Relaxed structures: GaAs/GaP on Al0.5Ga0.5P(001)

Each layer is strained to the substrate's lattice, and an alloy is one quasirandom cell.

A superlattice of the two layers (As6Ga12P6), relaxed in r2SCAN:
24
Lattice="3.853 0 0 0 3.853 0 0 0 33.734" pbc="T T T"
Ga 0 0 0.705
As 1.927 0 2.162
Ga 1.927 1.927 3.615
As 0 1.927 5.071
Ga 0 0 6.527
As 1.926 0 7.983
Ga 1.926 1.927 9.438
As 0 1.926 10.893
Ga 0 0 12.349
As 1.926 0 13.804
Ga 1.926 1.926 15.26
As 0 1.926 16.713
Ga 0 0 18.17
P 1.927 0 19.524
Ga 1.927 1.927 20.881
P 0 1.927 22.236
Ga 0 0 23.592
P 1.927 0 24.947
Ga 1.927 1.927 26.302
P 0 1.927 27.658
Ga 0 0 29.014
P 1.927 0 30.37
Ga 1.927 1.927 31.726
P 0 1.927 33.084
